Relaxed structures: amorphous Sn53Ga36In11 oxide

A learned potential made each cell by melting and quenching, and DFT then relaxed it at 0 K.

A cell of the glass, with its volume free (Ga12In4O62Sn19), relaxed in r2SCAN+rVV10:
97
Lattice="10.6707 0 0 0 10.6707 0 0 0 10.6707" pbc="T T T"
O 4.653 8.957 0.063
O 9.543 0.986 0.323
O 10.465 7.728 0.449
In 9.907 3.508 0.491
O 2.608 3.662 0.492
In 2.446 5.891 0.536
Ga 6.385 8.874 0.646
Ga 6.875 5.56 0.654
O 8.803 5.567 0.677
Sn 10.285 9.768 0.721
Sn 7.637 1.057 0.848
Sn 2.963 9.782 0.847
Sn 4.341 2.652 0.861
O 5.737 1.288 1.031
O 7.939 3.092 1.19
O 5.354 4.536 1.351
O 1.236 10.479 1.445
O 2.534 7.682 1.547
O 9.038 9.103 2.128
In 9.396 6.959 2.19
O 0.172 3.553 2.299
O 6.467 9.452 2.403
O 6.51 6.582 2.521
O 3.39 2.327 2.636
O 2.987 5.231 2.647
Ga 1.975 3.53 2.687
O 3.662 10.228 2.725
O 8.02 0.925 2.8
Ga 4.917 5.557 2.943
Sn 7.749 2.982 3.227
O 0.28 6.089 3.275
O 8.371 4.957 3.518
Sn 2.154 6.988 3.475
Sn 4.968 9.026 3.642
O 4.139 7.258 3.784
Sn 8.125 9.776 3.844
O 0.934 8.469 3.992
Ga 3.585 1.13 4.078
O 6.044 2.577 4.069
Ga 10.295 4.378 4.066
O 8.87 7.644 4.257
O 9.323 2.724 4.419
O 1.393 3.793 4.49
O 5.655 5.147 4.639
Sn 7.22 6.466 4.57
O 1.879 1.06 4.843
O 6.513 8.496 4.871
O 9.623 10.646 4.89
O 4.497 10.379 5.087
Ga 10.593 7.107 5.247
In 0.862 10.044 5.28
O 7.242 0.374 5.365
O 3.767 2.595 5.38
O 1.831 6.423 5.42
O 9.911 5.377 5.695
Sn 5.558 3.393 5.854
Sn 8.812 1.552 5.97
Sn 1.858 2.739 6.11
O 7.634 3.279 6.467
O 10.584 8.492 6.495
O 7.4 6.138 6.632
Sn 5.842 10.365 6.586
O 10.609 2.206 6.756
Ga 8.708 4.766 6.959
O 4.475 4.658 7.082
O 5.535 1.648 7.213
Sn 2.605 6.031 7.229
O 2.912 8.021 7.337
O 1.566 4.344 7.401
O 1.33 10.568 7.396
O 6.939 9.08 7.691
O 8.827 0.663 7.868
O 2.426 2.167 8.107
Sn 1.107 8.7 8.119
O 4.469 10.147 8.081
O 0.873 6.765 8.442
O 4.98 7.035 8.442
Sn 6.933 7.021 8.449
Sn 0.102 1.087 8.462
Sn 4.125 1.351 8.689
O 9.224 4.788 8.683
O 8.8 7.726 8.724
Ga 8.435 9.645 8.686
Ga 4.907 4.782 8.879
Ga 4.014 8.53 8.908
Ga 1.792 3.772 9.275
O 3.141 5.376 9.264
O 10.348 9.818 9.298
O 6.618 5.148 9.403
O 4.848 3.019 9.566
O 0.359 2.6 9.654
Sn 9.981 6.344 9.664
O 2.341 8.958 9.723
O 7.508 10.044 10.338
O 3.408 0.936 10.538
O 0.668 5.049 10.457
O 6.903 7.32 10.585

A cell of the glass, with its volume free (Ga14In4O65Sn19), relaxed in r2SCAN+rVV10:
102
Lattice="10.8824 0 0 0 10.8824 0 0 0 10.8824" pbc="T T T"
O 9.201 4.456 0.031
O 0.793 2.559 0.246
Sn 10.72 9.285 0.253
O 3.631 0.786 0.642
Ga 2.156 4.423 0.611
O 3.332 5.95 0.803
O 6.86 9.107 0.875
Ga 2.694 7.628 1.018
O 9.199 10.391 0.991
Sn 5.112 10.304 1.117
O 6.828 0.969 1.322
Sn 10.111 3.395 1.42
Sn 1.893 1.361 1.602
O 0.503 4.971 1.617
O 3.772 8.955 1.647
O 1.002 10.323 1.586
O 5.75 4.625 1.652
O 2.678 3.276 2.081
O 1.382 7.673 2.419
Sn 7.948 9.763 2.497
O 0.109 1.981 2.571
O 8.429 3.189 2.622
Ga 4.35 3.985 2.554
O 8.993 8.24 3.025
Sn 6.915 1.83 3.112
O 5.995 10.373 3.101
O 2.724 0.529 3.189
O 5.018 2.355 3.178
Sn 0.444 6.152 3.305
In 1.912 9.513 3.406
O 8.478 0.55 3.487
O 9.437 5.679 3.485
O 4.018 5.356 3.825
Ga 10.196 1.089 3.963
Ga 8.17 7.063 4.148
O 1.082 4.522 4.238
O 7.134 5.412 4.328
O 6.263 7.78 4.286
Sn 8.637 4.051 4.468
In 3.605 1.6 4.596
O 0.303 10.55 4.555
O 3.578 9.156 4.688
O 7.106 2.655 4.997
Sn 5.427 6.141 5.04
Sn 5.615 9.618 4.992
O 9.869 2.506 5.11
O 1.018 7.119 5.118
Sn 2.53 5.156 5.316
O 7.567 9.811 5.451
O 5.21 0.684 5.55
O 3.662 3.461 5.578
O 8.961 7.245 5.861
O 3.691 6.618 6.049
O 2.046 1.342 6.057
O 9.131 4.646 6.275
Ga 3.252 8.474 6.423
Ga 0.628 10.876 6.376
Ga 10.734 7.688 6.462
Sn 6.4 1.833 6.747
O 5.078 8.913 6.84
O 6.236 5.963 6.892
O 10.168 9.407 6.946
O 1.75 9.493 6.895
Ga 9.681 2.933 6.971
Ga 8.125 6.057 7.086
Sn 2.842 2.693 7.29
O 2.06 4.616 7.252
Sn 8.227 9.494 7.294
O 10.469 1.18 7.421
O 7.928 2.661 7.723
O 6.826 0.116 7.75
O 4.792 2.426 7.813
O 0.304 6.744 8.054
O 7.711 7.719 8.112
O 3.055 7.882 8.273
Ga 5.322 10.029 8.435
Ga 5.644 6.947 8.462
O 10.447 3.559 8.572
Sn 2.332 6.095 8.598
O 8.504 5.303 8.721
O 3.737 10.87 8.681
O 4.304 5.691 8.933
O 2.128 2.003 8.954
In 2.142 9.661 8.996
Sn 0.152 1.781 9.314
O 5.627 8.545 9.445
O 8.423 9.74 9.403
Ga 8.092 3.574 9.474
Sn 10.174 5.813 9.668
O 0.43 10.662 9.743
In 4.403 1.845 9.853
O 6.337 3.334 9.999
O 1.23 5.322 10.049
O 5.833 0.206 10.134
O 6.572 6.365 10.123
Ga 7.492 8.068 10.134
O 9.044 1.914 10.221
Sn 7.833 0.378 10.532
O 3.634 3.666 10.502
O 1.532 8.273 10.543
O 9.542 7.595 10.608
Sn 5.241 4.944 10.67

A cell of the glass, with its volume free (Ga14In4O65Sn19), relaxed in r2SCAN+rVV10:
102
Lattice="10.9411 0 0 0 10.9411 0 0 0 10.9411" pbc="T T T"
O 2.261 5.305 0.042
O 6.086 0.161 0.198
Sn 0.444 4.37 0.23
O 1.306 0.025 0.315
Sn 5.061 1.896 0.267
O 8.073 6.673 0.288
O 10.911 6.403 0.462
O 7.018 2.655 0.923
O 1.317 2.655 1.052
Ga 1.479 7.223 1.268
Sn 7.828 0.788 1.36
O 4.306 3.349 1.395
O 8.424 9.852 1.439
In 10.525 10.17 1.417
Sn 3.724 5.204 1.55
In 7.278 8.159 1.625
O 3.879 1.011 1.813
O 1.207 8.965 1.811
O 9.784 1.147 1.98
O 10.53 4.173 2.091
O 3.175 7.019 2.13
Ga 0.116 2.341 2.504
O 5.486 8.639 2.541
Ga 3.131 2.518 2.807
O 2.285 4.301 2.828
In 4.605 10.458 2.934
O 6.561 0.674 2.975
O 8.43 7.313 3.042
O 0.758 6.813 3.128
O 4.956 5.508 3.165
O 1.693 1.42 3.448
O 10.477 9.773 3.608
Sn 4.444 7.412 3.74
Sn 0.522 4.971 3.815
Sn 1.18 8.667 3.802
O 3.167 9.105 3.891
O 7.232 4.291 4.13
O 4.058 2.859 4.445
O 10.852 2.953 4.364
Ga 5.417 4.149 4.408
O 8.792 1.317 4.615
Sn 7.959 6.302 4.593
O 9.692 5.22 4.797
O 6.132 7.203 4.92
Sn 6.901 0.614 4.95
O 5.235 10.478 4.993
Ga 9.739 10.689 4.984
Ga 1.066 1.666 5.159
In 8.774 3.317 5.193
O 1.82 5.251 5.422
O 8.102 10.024 5.584
O 1.021 8.149 5.725
O 0.421 0.077 5.825
O 3.857 7.486 5.861
O 4.751 4.838 6.028
O 6.763 2.22 6.142
O 8.923 7.316 6.18
Ga 4.531 9.346 6.3
Sn 3.051 3.867 6.449
O 7.195 5.476 6.533
Ga 2.138 6.777 6.525
Ga 5.522 6.501 6.622
O 1.371 2.681 6.673
O 3.013 10.299 6.711
O 9.471 3.83 7.155
Sn 8.09 8.82 7.19
Sn 1.107 9.569 7.22
O 5.983 8.642 7.286
O 3.889 2.3 7.376
Ga 5.705 2.072 7.633
Sn 8.823 5.71 7.629
O 10.071 9.421 7.727
O 2.59 5.329 7.847
O 5.362 0.255 7.913
O 9.89 1.188 8.036
O 2.085 7.868 8.056
Ga 3.445 0.48 8.242
Sn 10.851 2.84 8.187
O 5.023 6.519 8.45
O 10.419 6.159 8.717
O 8.025 7.381 8.707
O 7.758 10.132 8.696
O 1.579 10.844 8.747
O 7.563 4.836 9.237
Ga 9.48 10.724 9.169
O 6.135 2.524 9.376
Sn 3.169 6.494 9.413
Sn 5.89 9.918 9.448
O 1.342 3.127 9.485
O 3.885 9.861 9.479
O 3.55 1.537 9.944
Sn 6.476 6.461 9.912
O 9.873 3.625 10.016
Sn 7.96 3.029 10.1
Sn 9.661 7.35 10.139
Ga 2.207 9.696 10.253
O 8.693 1.107 10.422
O 10.182 9.282 10.361
Ga 1.824 1.634 10.566
O 2.31 7.898 10.614
O 6.136 8.336 10.611
O 4.754 5.85 10.837

A cell of the glass, with its volume free (Ga14In4O65Sn19), relaxed in r2SCAN+rVV10:
102
Lattice="10.6958 0 0 0 10.6958 0 0 0 10.6958" pbc="T T T"
O 9.977 10.122 0.115
Ga 4.879 6.315 0.168
Ga 9.467 8.36 0.33
O 4.36 8.154 0.38
O 6.682 6.961 0.578
Sn 2.126 7.565 0.741
Ga 3.258 4.187 0.765
O 9.162 2.914 0.944
Sn 4.167 0.601 0.964
O 4.564 2.469 1.012
O 1.728 9.499 1.217
Sn 8.677 0.879 1.272
Ga 8.155 5.964 1.292
Sn 6.164 8.851 1.264
Sn 0.377 2.953 1.436
O 4.802 5.008 1.51
O 7.962 9.725 1.778
Sn 6.064 3.437 1.914
O 9.03 7.44 1.968
O 2.159 3.558 2.146
O 10.483 1.014 2.248
O 2.696 0.957 2.288
O 5.129 10.273 2.359
O 7.178 1.812 2.545
O 7.458 4.865 2.595
O 2.008 6.819 2.571
Ga 1.411 10.388 2.872
O 5.716 7.9 2.974
O 10.446 3.329 3.384
O 0.115 9.075 3.445
Ga 8.943 9.108 3.361
O 4.817 3.061 3.572
Sn 2.896 2.354 3.723
O 2.867 9.267 3.812
In 6.811 6.433 3.948
Ga 4.729 9.239 3.965
O 8.68 0.183 4.123
Sn 1.566 7.778 4.242
O 1.197 1.066 4.323
Ga 10.051 1.492 4.261
Ga 7.086 1.324 4.407
Ga 9.371 4.287 4.481
O 7.987 8.126 4.624
O 0.331 6.3 4.943
O 8.517 2.605 5.037
O 5.31 5.508 4.959
O 6.076 10.442 4.999
O 2.813 3.854 5.098
O 8.333 5.591 5.112
O 3.437 1.064 5.244
Ga 4.923 3.74 5.367
O 5.09 8.202 5.553
O 6.059 2.291 5.747
O 2.7 6.674 5.945
O 1.16 9.104 5.918
O 10.406 3.964 6.067
Sn 1.478 4.959 6.074
Sn 6.884 8.949 6.223
Sn 1.714 0.476 6.338
O 10.342 1.1 6.255
In 9.469 7.003 6.255
In 4.871 0.784 6.676
Sn 4.765 6.463 6.657
O 8.806 8.922 6.894
Sn 8.991 2.717 7.069
O 4.652 4.419 7.163
O 6.716 7.089 7.196
O 3.22 10.036 7.314
O 2.157 2.084 7.434
Ga 9.628 10.453 7.406
Sn 2.075 8.217 7.507
O 8.141 0.859 7.587
O 0.434 7.146 7.741
O 6.006 9.895 7.826
O 9.076 5.798 7.949
O 1.464 4.817 8.076
O 3.902 7.484 8.133
O 7.486 3.573 8.215
O 0.581 10.398 8.215
O 5.376 1.651 8.546
O 10.022 3.048 8.772
Sn 5.418 3.623 8.913
Ga 6.823 0.521 8.993
Sn 1.55 3.006 9.038
Sn 7.517 6.505 9.004
In 4.301 9.313 9.15
O 5.674 5.688 9.248
Sn 10.685 5.741 9.241
O 2.098 8.622 9.538
O 8.264 8.226 9.634
O 3.459 3.534 9.688
Ga 8.396 3.266 9.939
O 3.203 0.245 9.996
O 7.956 1.302 10.18
Sn 1.19 10.419 10.152
O 8.761 5.326 10.359
O 5.813 10.283 10.482
O 1.084 1.725 10.569
O 6.64 3.629 10.647
O 0.816 4.321 10.571
O 2.995 5.948 10.673
O 0.217 7.157 10.683
